Relaxed structures from a DFT study of a regular O atom near the interface of amorphous HfO2 on amorphous InGa3Zn2O8

They can include metastable forms and reference structures, such as a clean host or a free molecule. Learned potentials proposed many of the starting structures, and made any amorphous part.

A reaction's end (Ga30HHf40In10O160Zn20, charge +1), relaxed in r2SCAN:
261
Lattice="11 0 0 0 11 0 0 0 25.96" pbc="T T T"
O 6.213 8.396 0.013
Ga 0.86 4.827 0.171
O 0.622 1.341 0.426
Ga 1.795 9.391 0.546
O 4.471 5.746 0.738
O 4.263 10.977 0.662
Zn 4.726 1.877 0.912
O 10.267 5.84 0.946
O 0.417 8.161 0.869
O 3.406 8.451 0.903
In 9.75 2.428 1.137
O 7.709 9.92 1.286
Zn 7.291 0.802 1.682
O 1.806 5.5 1.678
O 7.167 5.838 1.682
Zn 7.055 7.958 1.761
In 9.798 9.754 1.778
Zn 5.638 4.61 1.958
O 1.098 10.384 1.974
O 6.12 2.658 2.062
Ga 4.499 9.765 2.079
Ga 1.408 1.3 2.158
O 3.16 2.024 2.183
Ga 0.501 6.801 2.236
O 0.585 3.051 2.415
O 8.975 7.735 2.352
O 9.355 0.8 2.481
Ga 8.878 5.629 2.512
In 3.464 6.766 2.455
O 8.892 3.72 2.625
Zn 2.693 3.839 2.69
O 5.223 8.078 2.854
O 5.815 0.071 2.965
O 1.733 7.836 3.14
O 4.258 4.913 3.385
Zn 7.332 2.99 3.478
O 3.384 10.167 3.504
O 10.595 5.857 3.564
Zn 4.099 1.02 3.689
Ga 1.552 9.626 3.72
Ga 0.282 4.187 3.842
O 10.351 9.541 3.939
O 1.146 0.795 4.088
O 8.189 5.989 4.308
In 10.087 0.603 4.495
In 9.062 7.9 4.498
Ga 6.774 10.633 4.459
O 1.946 4.259 4.59
Ga 5.444 7.877 4.711
O 7.107 8.863 4.69
H 9.306 3.338 4.793
O 3.472 6.907 4.89
O 8.084 0.899 4.99
O 10.217 3.139 5.066
O 6.674 3.508 5.146
Ga 3.517 5.063 5.18
O 3.705 1.961 5.262
Ga 7.204 5.182 5.584
O 1.64 9.328 5.59
O 5.884 6.421 5.719
O 5.87 0.233 5.951
In 1.939 1.195 6.018
Ga 2.775 8.033 6.15
Zn 5.077 2.865 6.199
O 4.594 8.685 6.348
O 9.748 7.9 6.46
O 10.836 0.319 6.551
Zn 0.051 9.287 6.714
Ga 7.449 1.049 6.78
O 4.117 4.513 6.844
Ga 10.493 3.439 6.952
Ga 4.762 10.372 7.114
O 1.108 2.661 7.276
O 7.976 5.176 7.281
O 10.579 5.195 7.312
Zn 5.672 7.236 7.42
O 3.051 10.996 7.405
O 6.345 2.296 7.578
O 9.148 2.327 7.595
Ga 9.115 6.64 7.648
O 2.046 7.477 7.739
O 8.345 10.74 7.794
Ga 9.955 0.606 8.223
O 7.422 7.646 8.226
Zn 0.933 5.941 8.348
O 5.816 10.418 8.597
In 7.7 3.591 8.688
O 0.396 9.833 8.669
Ga 4.22 4.659 8.788
O 4.563 6.653 8.881
Ga 7.459 9.415 8.872
Ga 2.216 10.322 8.917
Zn 1.804 2.645 9.01
O 3.793 2.854 9.139
Zn 5.483 1.519 9.19
O 10.209 6.92 9.231
Ga 2.885 7.394 9.477
O 6.021 4.616 9.579
O 2.395 5.471 9.611
O 3.495 9.18 9.587
O 1.962 0.776 9.964
O 9.929 0.999 10.049
Ga 10.727 8.71 10.044
O 7.194 2.033 10.088
O 8.948 9.335 10.144
In 6.328 6.63 10.203
O 8.874 4.161 10.442
O 6.428 8.826 10.483
O 1.359 7.849 10.603
O 1.138 3.145 10.735
Ga 9.561 5.873 10.695
Ga 4.878 9.883 10.713
O 4.853 0.703 10.794
Ga 8.323 0.914 11.021
Zn 0.515 0.455 11.157
In 3.325 1.992 11.217
O 8.149 6.859 11.188
Ga 1.853 4.793 11.425
Zn 7.228 3.455 11.556
O 3.557 4.019 11.678
O 10.986 5.323 11.685
Ga 7.952 8.799 11.703
O 5.064 6.691 11.862
O 0.096 9.607 11.857
In 10.274 3.141 12.014
O 7.687 10.669 12.214
O 4.529 9.368 12.418
O 8.352 2.092 12.502
Ga 4.735 5.066 12.529
Ga 1.146 8.036 12.501
O 10.969 1.289 12.818
O 2.117 6.319 12.823
O 2.789 0.92 12.916
O 6.25 4.142 12.966
Zn 5.695 8.043 13.208
O 1.289 3.716 13.311
O 10.589 7.403 13.396
O 7.597 8.229 13.392
Zn 10.367 10.406 13.468
Zn 3.452 10.216 13.649
O 9.71 4.191 13.808
Hf 0.249 5.517 13.871
Hf 7.406 0.798 14.087
Hf 1.552 1.934 14.1
O 2.105 8.615 14.065
O 4.301 5.237 14.372
Zn 8.921 7.433 14.546
O 5.717 2.022 14.688
Hf 3.176 6.916 14.715
O 8.92 10.669 14.732
Hf 5.751 4.014 15.034
O 4.913 7.936 14.977
O 0.538 10.809 15.045
O 8.452 2.13 15.335
O 6.116 10.611 15.263
O 1.658 5.656 15.367
O 3.016 2.432 15.489
O 3.295 10.57 15.54
O 7.34 5.059 15.588
O 10.072 5.948 15.611
O 0.373 2.215 15.743
Hf 9.141 4.074 15.811
Hf 9.934 0.849 16.101
Hf 4.595 0.987 16.103
O 7.939 7.861 16.166
Hf 1.553 9.46 16.153
Hf 6.162 8.86 16.422
O 2.687 7.667 16.602
O 10.984 8.106 16.696
O 5.402 3.946 17.014
Hf 1.821 2.992 17.144
O 10.955 4.122 17.065
Hf 0.682 6.207 17.08
O 10.127 10.38 17.491
O 5.947 1.21 17.597
O 5.47 7.188 17.551
O 8.438 4.272 17.724
Hf 9.131 8.492 17.735
Hf 6.851 5.635 17.787
O 9.51 1.832 17.877
O 3.492 1.871 17.879
O 4.938 9.717 17.919
O 7.495 9.706 17.882
O 2.141 10.081 17.898
O 2.182 4.822 18.014
Hf 3.677 8.082 18.426
O 1.04 1.779 18.553
O 8.234 6.847 18.687
Hf 5.273 2.846 18.781
Hf 10.048 3.646 18.903
O 10.746 5.763 18.911
O 1.645 7.51 18.983
Hf 10.056 0.413 19.245
Hf 6.396 10.934 19.194
Hf 2.667 0.497 19.304
O 6.068 4.774 19.404
O 10.125 8.437 19.54
O 3.829 6.458 19.663
O 6.908 2.099 19.786
Hf 1.773 5.615 19.915
O 4.623 0.93 19.982
O 3.249 9.418 20.088
O 8.343 10.804 20.111
O 0.76 10.79 20.18
O 0.725 3.892 20.331
O 8.859 4.527 20.288
O 4.173 3.437 20.407
Hf 9.452 6.503 20.446
O 9.852 2.077 20.452
Hf 0.959 8.771 20.499
O 6.118 9.729 20.895
O 2.361 1.582 21.13
Hf 4.738 5.318 21.146
Hf 7.605 3.244 21.275
O 0.392 6.788 21.271
O 8.04 7.677 21.325
Hf 0.558 2.268 21.517
O 2.654 5.591 21.737
Hf 4.361 9.036 21.849
Hf 8.065 9.626 21.787
O 10.236 9.455 21.924
Hf 4.213 1.996 21.966
O 6.63 4.896 21.97
O 5.272 7.167 22.009
O 2.268 8.436 22.138
O 6.224 2.135 22.505
O 9.122 5.724 22.527
O 4.247 10.955 22.517
O 8.712 2.764 22.915
O 4.226 3.954 22.867
Hf 7.207 6.672 22.943
O 0.504 3.443 23.129
Hf 1.614 6.761 23.055
O 0.402 0.922 23.232
O 7.088 8.726 23.444
O 8.625 10.75 23.478
Hf 10.628 10.142 23.718
Hf 9.688 4.315 23.822
O 3.167 1.706 24.017
O 0.34 8.208 23.98
O 4.221 8.912 24.008
Hf 7.108 2.206 24.398
O 3.067 6.331 24.403
O 0.288 5.778 24.506
O 5.756 5.953 24.465
Hf 3.927 10.856 24.542
O 6.076 0.312 24.721
Hf 1.269 2.13 24.677
Hf 4.116 4.463 24.735
O 8.39 6.758 24.768
O 8.014 3.986 24.971
O 1.907 10.342 24.959
Hf 7.464 9.897 25.11
Hf 4.582 7.446 25.338
O 5.414 3.009 25.369
Hf 10.171 7.347 25.372
O 10.653 3.479 25.533
O 2.32 3.795 25.476
O 9.576 9.423 25.469
Zn 7.212 5.517 25.771
O 8.201 1.369 25.94

A reaction's end (Ga30HHf40In10O160Zn20, charge +1), relaxed in HSE06:
261
Lattice="11 0 0 0 11 0 0 0 25.96" pbc="T T T"
O 6.238 8.397 0.018
Ga 0.867 4.835 0.169
O 0.661 1.353 0.423
Ga 1.784 9.381 0.561
O 4.504 5.761 0.74
O 4.281 10.995 0.667
O 0.438 8.129 0.872
O 3.414 8.464 0.905
Zn 4.736 1.892 0.955
O 10.257 5.841 0.961
In 9.789 2.371 1.077
O 7.736 9.93 1.288
Zn 7.294 0.806 1.653
O 1.827 5.501 1.664
O 7.225 5.824 1.689
Zn 7.063 7.971 1.772
In 9.798 9.779 1.823
Zn 5.704 4.614 2.01
O 1.05 10.386 1.97
O 6.177 2.644 2.083
Ga 4.497 9.78 2.079
Ga 1.402 1.319 2.179
O 3.152 2.05 2.208
Ga 0.507 6.768 2.254
O 0.536 3.041 2.438
In 3.466 6.796 2.435
O 8.992 7.755 2.4
O 9.347 0.853 2.472
Ga 8.897 5.701 2.566
O 8.768 3.668 2.69
Zn 2.727 3.884 2.679
O 5.228 8.101 2.85
O 5.79 0.08 2.975
O 1.708 7.844 3.14
O 4.296 4.976 3.364
H 9.323 3.443 3.46
O 10.613 5.754 3.542
O 3.354 10.161 3.478
Zn 4.024 1.002 3.726
Zn 7.201 2.685 3.689
Ga 1.52 9.651 3.724
Ga 0.366 4.13 3.965
O 10.26 9.645 3.972
O 1.16 0.766 4.093
O 8.203 6.045 4.335
In 10.072 0.774 4.5
In 9.012 7.986 4.535
Ga 6.725 10.642 4.473
O 2.053 4.306 4.571
Ga 5.404 7.886 4.715
O 7.065 8.884 4.703
O 7.985 1.008 4.911
O 3.487 6.967 4.861
O 10.245 3.037 4.971
O 6.502 3.585 5.154
Ga 3.608 5.135 5.17
O 3.669 1.91 5.322
Ga 7.2 5.188 5.566
O 1.602 9.317 5.577
O 5.86 6.422 5.703
O 5.863 0.235 5.977
In 1.885 1.2 6.051
Ga 2.761 8.058 6.142
Zn 4.982 2.89 6.272
O 4.574 8.7 6.356
O 10.78 0.323 6.542
O 9.731 7.903 6.462
Zn 0.018 9.312 6.709
Ga 7.426 1.108 6.771
Ga 10.412 3.411 6.784
O 4.073 4.565 6.863
Ga 4.741 10.381 7.13
O 1.009 2.629 7.298
O 7.942 5.181 7.274
O 10.544 5.155 7.259
Zn 5.66 7.223 7.42
O 3.018 10.977 7.402
O 9.061 2.328 7.536
O 6.303 2.314 7.595
Ga 9.114 6.615 7.624
O 2.045 7.438 7.706
O 8.3 10.758 7.757
Ga 9.893 0.652 8.187
O 7.407 7.651 8.204
Zn 0.921 5.9 8.272
O 5.789 10.406 8.613
In 7.669 3.612 8.69
O 0.407 9.805 8.66
Ga 4.193 4.683 8.806
Ga 7.446 9.412 8.846
O 4.545 6.67 8.9
Ga 2.199 10.333 8.927
Zn 1.758 2.668 9.006
O 3.753 2.879 9.133
Zn 5.468 1.538 9.209
O 10.199 6.889 9.205
Ga 2.849 7.396 9.451
O 6 4.643 9.572
O 2.369 5.469 9.59
O 3.459 9.179 9.598
O 1.932 0.789 9.963
O 9.894 0.998 10.011
Ga 10.718 8.69 10.013
O 7.174 2.063 10.101
O 8.943 9.325 10.109
In 6.311 6.642 10.212
O 8.861 4.162 10.435
O 6.424 8.828 10.472
O 1.335 7.83 10.596
Ga 9.553 5.865 10.678
Ga 4.869 9.886 10.69
O 4.803 0.705 10.776
O 1.123 3.157 10.751
Ga 8.31 0.946 11.013
Zn 0.467 0.448 11.127
In 3.29 2.002 11.2
O 8.147 6.864 11.156
Ga 1.841 4.812 11.407
Zn 7.258 3.483 11.581
O 3.537 4.025 11.674
O 10.97 5.324 11.692
Ga 7.951 8.815 11.669
O 0.082 9.597 11.839
O 5.085 6.669 11.886
In 10.294 3.148 12.044
O 7.693 10.691 12.197
O 4.543 9.378 12.4
O 8.381 2.103 12.499
Ga 4.724 5.049 12.536
Ga 1.136 8.032 12.49
O 10.998 1.288 12.814
O 2.107 6.316 12.813
O 2.817 0.95 12.92
O 6.225 4.112 12.985
Zn 5.706 8.055 13.199
O 1.279 3.716 13.333
O 10.599 7.406 13.409
O 7.61 8.247 13.355
Zn 10.394 10.412 13.464
Zn 3.453 10.223 13.624
O 9.711 4.199 13.816
Hf 0.254 5.52 13.873
O 2.114 8.612 14.047
Hf 7.422 0.796 14.09
Hf 1.573 1.937 14.105
O 4.295 5.231 14.377
Zn 8.928 7.469 14.523
O 5.74 2.017 14.719
Hf 3.186 6.922 14.705
O 8.933 10.676 14.723
O 4.929 7.926 14.973
Hf 5.736 4.007 15.052
O 0.538 10.783 15.055
O 8.483 2.124 15.335
O 6.134 10.608 15.27
O 1.666 5.679 15.362
O 3.041 2.434 15.498
O 3.301 10.573 15.525
O 7.328 5.042 15.607
O 10.084 5.938 15.619
O 0.417 2.178 15.764
Hf 9.138 4.08 15.812
Hf 9.95 0.838 16.102
Hf 4.609 0.97 16.111
O 7.965 7.884 16.152
Hf 1.579 9.448 16.151
Hf 6.174 8.846 16.425
O 2.716 7.673 16.595
O 0.004 8.097 16.712
O 5.413 3.944 17.041
O 10.962 4.103 17.059
Hf 0.682 6.188 17.075
Hf 1.836 2.974 17.151
O 10.111 10.371 17.496
O 5.952 1.196 17.612
O 5.495 7.173 17.556
O 8.452 4.262 17.73
Hf 9.141 8.48 17.738
Hf 6.854 5.603 17.808
O 9.536 1.823 17.88
O 3.502 1.857 17.884
O 4.946 9.698 17.915
O 7.493 9.677 17.898
O 2.159 10.074 17.896
O 2.178 4.813 18.009
Hf 3.693 8.065 18.428
O 1.059 1.765 18.566
O 8.25 6.83 18.683
Hf 5.28 2.822 18.796
Hf 10.065 3.635 18.903
O 10.765 5.746 18.917
O 1.667 7.497 18.989
Hf 10.076 0.408 19.245
Hf 6.406 10.917 19.198
Hf 2.675 0.482 19.308
O 6.098 4.735 19.435
O 10.14 8.415 19.545
O 3.841 6.427 19.657
O 6.911 2.079 19.804
Hf 1.785 5.606 19.913
O 4.628 0.92 19.987
O 3.271 9.399 20.089
O 8.362 10.791 20.105
O 0.779 10.769 20.173
O 0.741 3.883 20.334
O 8.88 4.512 20.293
O 4.188 3.427 20.424
Hf 9.466 6.494 20.439
O 9.882 2.063 20.451
Hf 0.971 8.755 20.499
O 6.138 9.73 20.908
O 2.372 1.571 21.138
Hf 4.738 5.312 21.162
Hf 7.589 3.263 21.269
O 0.409 6.779 21.273
O 8.06 7.673 21.326
Hf 0.574 2.266 21.518
O 2.663 5.59 21.74
Hf 8.091 9.62 21.782
Hf 4.378 9.038 21.854
O 10.261 9.454 21.924
Hf 4.22 1.989 21.974
O 6.629 4.906 21.986
O 5.282 7.169 22.004
O 2.282 8.43 22.139
O 6.225 2.146 22.517
O 9.126 5.72 22.525
O 4.26 10.954 22.532
O 8.698 2.782 22.91
O 4.229 3.95 22.883
Hf 7.217 6.68 22.939
O 0.502 3.437 23.136
Hf 1.63 6.763 23.056
O 0.421 0.921 23.244
O 7.106 8.728 23.438
O 8.655 10.728 23.479
Hf 10.65 10.136 23.718
Hf 9.689 4.316 23.817
O 3.178 1.699 24.025
O 0.353 8.204 23.983
O 4.243 8.915 24.013
Hf 7.1 2.223 24.4
O 3.086 6.339 24.409
O 0.298 5.779 24.515
O 5.771 5.963 24.467
Hf 3.939 10.85 24.555
O 6.106 0.314 24.732
Hf 1.293 2.145 24.669
Hf 4.131 4.478 24.745
O 8.41 6.766 24.76
O 8.03 3.986 24.982
O 1.929 10.328 24.978
Hf 7.492 9.892 25.102
Hf 4.603 7.45 25.345
O 5.418 3.019 25.393
Hf 10.189 7.352 25.379
O 10.663 3.488 25.539
O 2.329 3.806 25.471
O 9.602 9.423 25.482
Zn 7.239 5.534 25.767
O 8.227 1.38 25.919

A reaction's end (Ga30HHf40In10O160Zn20, charge +1), relaxed in HSE06:
261
Lattice="11 0 0 0 11 0 0 0 25.96" pbc="T T T"
O 8.2 1.428 -0.001
O 6.2 8.401 0.012
Ga 0.855 4.836 0.148
O 0.621 1.354 0.441
Ga 1.786 9.402 0.556
O 4.458 5.761 0.731
O 4.275 10.985 0.662
Zn 4.716 1.889 0.925
O 10.263 5.861 0.93
O 0.395 8.184 0.875
O 3.398 8.464 0.897
In 9.759 2.433 1.147
O 7.725 9.918 1.26
Zn 7.299 0.791 1.667
O 1.794 5.506 1.654
O 7.164 5.837 1.678
Zn 7.044 7.96 1.758
In 9.788 9.749 1.784
Zn 5.619 4.627 1.956
O 1.094 10.39 1.988
O 6.098 2.68 2.075
Ga 4.493 9.772 2.077
Ga 1.399 1.302 2.175
O 3.145 2.028 2.194
Ga 0.5 6.803 2.22
O 0.579 3.049 2.435
In 3.456 6.771 2.437
O 8.956 7.738 2.364
O 9.358 0.797 2.485
Ga 8.874 5.647 2.513
O 8.903 3.737 2.617
Zn 2.663 3.846 2.692
O 5.203 8.084 2.854
O 5.822 0.071 2.958
O 1.74 7.834 3.116
O 4.226 4.933 3.375
Zn 7.333 3.025 3.458
O 10.594 5.865 3.543
O 3.38 10.177 3.497
Zn 4.09 1.027 3.691
Ga 1.559 9.617 3.715
Ga 0.256 4.194 3.845
O 10.33 9.534 3.93
O 1.131 0.797 4.107
O 8.202 5.992 4.318
In 10.082 0.577 4.497
In 9.043 7.907 4.504
Ga 6.768 10.63 4.453
O 1.923 4.277 4.589
Ga 5.427 7.873 4.708
O 7.09 8.86 4.675
H 9.291 3.349 4.835
O 3.47 6.916 4.897
O 8.088 0.867 5.008
O 10.206 3.165 5.083
O 6.683 3.525 5.137
Ga 3.491 5.077 5.172
O 3.702 1.955 5.276
Ga 7.209 5.193 5.591
O 1.621 9.305 5.575
O 5.89 6.431 5.717
O 5.857 0.228 5.939
In 1.933 1.21 6.02
Zn 5.082 2.884 6.189
Ga 2.772 8.038 6.152
O 4.585 8.69 6.342
O 9.735 7.905 6.457
O 10.822 0.319 6.558
Zn 0.046 9.291 6.725
Ga 7.42 1.026 6.777
O 4.108 4.524 6.83
Ga 10.502 3.454 6.962
Ga 4.75 10.374 7.106
O 1.102 2.652 7.286
O 7.984 5.181 7.284
O 10.585 5.204 7.322
Zn 5.673 7.244 7.418
O 3.034 10.985 7.391
O 6.354 2.297 7.571
O 9.159 2.355 7.616
Ga 9.117 6.645 7.65
O 2.056 7.479 7.74
O 8.333 10.754 7.803
Ga 9.931 0.64 8.21
O 7.42 7.654 8.222
Zn 0.93 5.965 8.357
O 5.816 10.42 8.575
In 7.698 3.598 8.693
O 0.415 9.818 8.676
Ga 4.224 4.671 8.774
O 4.562 6.664 8.884
Ga 7.456 9.415 8.868
Ga 2.217 10.33 8.918
Zn 1.817 2.649 9.017
O 3.798 2.872 9.145
Zn 5.492 1.529 9.193
O 10.201 6.921 9.239
O 6.023 4.64 9.545
Ga 2.885 7.401 9.475
O 2.4 5.476 9.611
O 3.488 9.187 9.596
O 1.971 0.783 9.968
O 9.919 0.985 10.039
Ga 10.731 8.711 10.044
O 7.191 2.055 10.1
O 8.947 9.328 10.138
In 6.321 6.634 10.204
O 8.87 4.167 10.449
O 6.422 8.833 10.472
O 1.36 7.841 10.605
O 1.124 3.156 10.735
Ga 9.554 5.873 10.7
Ga 4.873 9.884 10.716
O 4.844 0.699 10.78
Ga 8.323 0.933 11.02
Zn 0.505 0.457 11.141
In 3.335 1.99 11.216
O 8.14 6.862 11.169
Ga 1.851 4.796 11.415
Zn 7.268 3.472 11.585
O 3.544 4.008 11.691
O 10.982 5.326 11.691
Ga 7.946 8.812 11.685
O 0.102 9.601 11.849
O 5.081 6.667 11.869
In 10.298 3.145 12.037
O 7.686 10.687 12.205
O 4.535 9.364 12.415
O 8.386 2.095 12.503
Ga 4.729 5.05 12.534
Ga 1.146 8.026 12.498
O 0.001 1.29 12.818
O 2.115 6.312 12.823
O 2.817 0.938 12.919
O 6.231 4.114 12.979
Zn 5.702 8.038 13.204
O 1.283 3.714 13.321
O 10.597 7.401 13.4
O 7.604 8.238 13.368
Zn 10.396 10.416 13.466
Zn 3.45 10.213 13.641
O 9.714 4.194 13.812
Hf 0.255 5.516 13.872
Hf 7.42 0.792 14.093
Hf 1.575 1.937 14.104
O 2.11 8.607 14.059
O 4.302 5.232 14.374
Zn 8.927 7.455 14.531
O 5.736 2.015 14.711
Hf 3.181 6.914 14.714
O 8.935 10.674 14.724
Hf 5.74 4.005 15.048
O 4.922 7.923 14.974
O 0.542 10.789 15.056
O 8.479 2.123 15.336
O 6.129 10.606 15.267
O 1.662 5.667 15.366
O 3.038 2.435 15.494
O 3.296 10.572 15.534
O 7.33 5.041 15.6
O 10.08 5.936 15.614
O 0.41 2.188 15.754
Hf 9.138 4.075 15.812
Hf 9.95 0.84 16.102
Hf 4.606 0.971 16.11
O 7.956 7.873 16.155
Hf 1.568 9.445 16.156
Hf 6.168 8.845 16.425
O 2.705 7.668 16.598
O 10.995 8.095 16.707
O 5.409 3.943 17.032
Hf 1.831 2.976 17.149
O 10.956 4.104 17.061
Hf 0.677 6.186 17.078
O 10.112 10.37 17.493
O 5.95 1.199 17.606
O 5.487 7.176 17.555
O 8.446 4.263 17.726
Hf 9.134 8.48 17.736
Hf 6.849 5.607 17.802
O 9.531 1.823 17.878
O 3.499 1.856 17.877
O 4.941 9.701 17.911
O 7.489 9.681 17.891
O 2.152 10.065 17.899
O 2.172 4.813 18.008
Hf 3.684 8.068 18.428
O 1.057 1.76 18.555
O 8.241 6.831 18.683
Hf 5.275 2.825 18.792
Hf 10.056 3.635 18.906
O 10.754 5.745 18.916
O 1.655 7.496 18.985
Hf 10.065 0.406 19.244
Hf 6.397 10.918 19.193
Hf 2.67 0.482 19.304
O 6.085 4.741 19.424
O 10.128 8.416 19.541
O 3.83 6.428 19.651
O 6.905 2.083 19.801
Hf 1.774 5.605 19.911
O 4.623 0.921 19.98
O 3.264 9.401 20.085
O 8.349 10.791 20.101
O 0.769 10.77 20.171
O 0.733 3.878 20.329
O 8.871 4.511 20.295
O 9.879 2.061 20.447
O 4.178 3.427 20.413
Hf 9.452 6.493 20.442
Hf 0.959 8.756 20.492
O 6.124 9.726 20.894
O 2.366 1.565 21.131
Hf 4.728 5.312 21.152
Hf 7.579 3.258 21.274
O 0.395 6.779 21.269
O 8.045 7.669 21.326
Hf 0.57 2.26 21.519
O 2.652 5.594 21.734
Hf 8.069 9.618 21.776
Hf 4.367 9.038 21.852
O 10.241 9.449 21.918
Hf 4.213 1.989 21.97
O 6.616 4.905 21.977
O 5.264 7.166 21.999
O 2.268 8.433 22.128
O 6.216 2.15 22.516
O 9.111 5.721 22.532
O 4.259 10.955 22.526
O 8.697 2.768 22.905
O 4.213 3.95 22.866
Hf 7.199 6.676 22.939
Hf 1.614 6.767 23.048
O 0.502 3.429 23.133
O 0.402 0.92 23.24
O 7.066 8.73 23.42
O 8.629 10.729 23.469
Hf 10.628 10.137 23.708
Hf 9.689 4.303 23.808
O 3.164 1.7 24.02
O 0.355 8.215 23.985
O 4.21 8.916 24.006
Hf 7.098 2.226 24.407
O 3.063 6.333 24.4
O 0.279 5.782 24.492
O 5.747 5.964 24.465
Hf 3.933 10.858 24.548
O 6.096 0.316 24.73
Hf 1.268 2.128 24.685
Hf 4.11 4.472 24.726
O 8.379 6.805 24.763
O 8.009 4.011 24.945
O 1.917 10.358 24.978
Hf 7.465 9.876 25.09
Hf 4.572 7.452 25.335
O 5.404 3.022 25.372
Hf 10.171 7.355 25.364
O 10.65 3.484 25.534
O 2.314 3.798 25.463
O 9.579 9.425 25.455
Zn 7.224 5.541 25.762
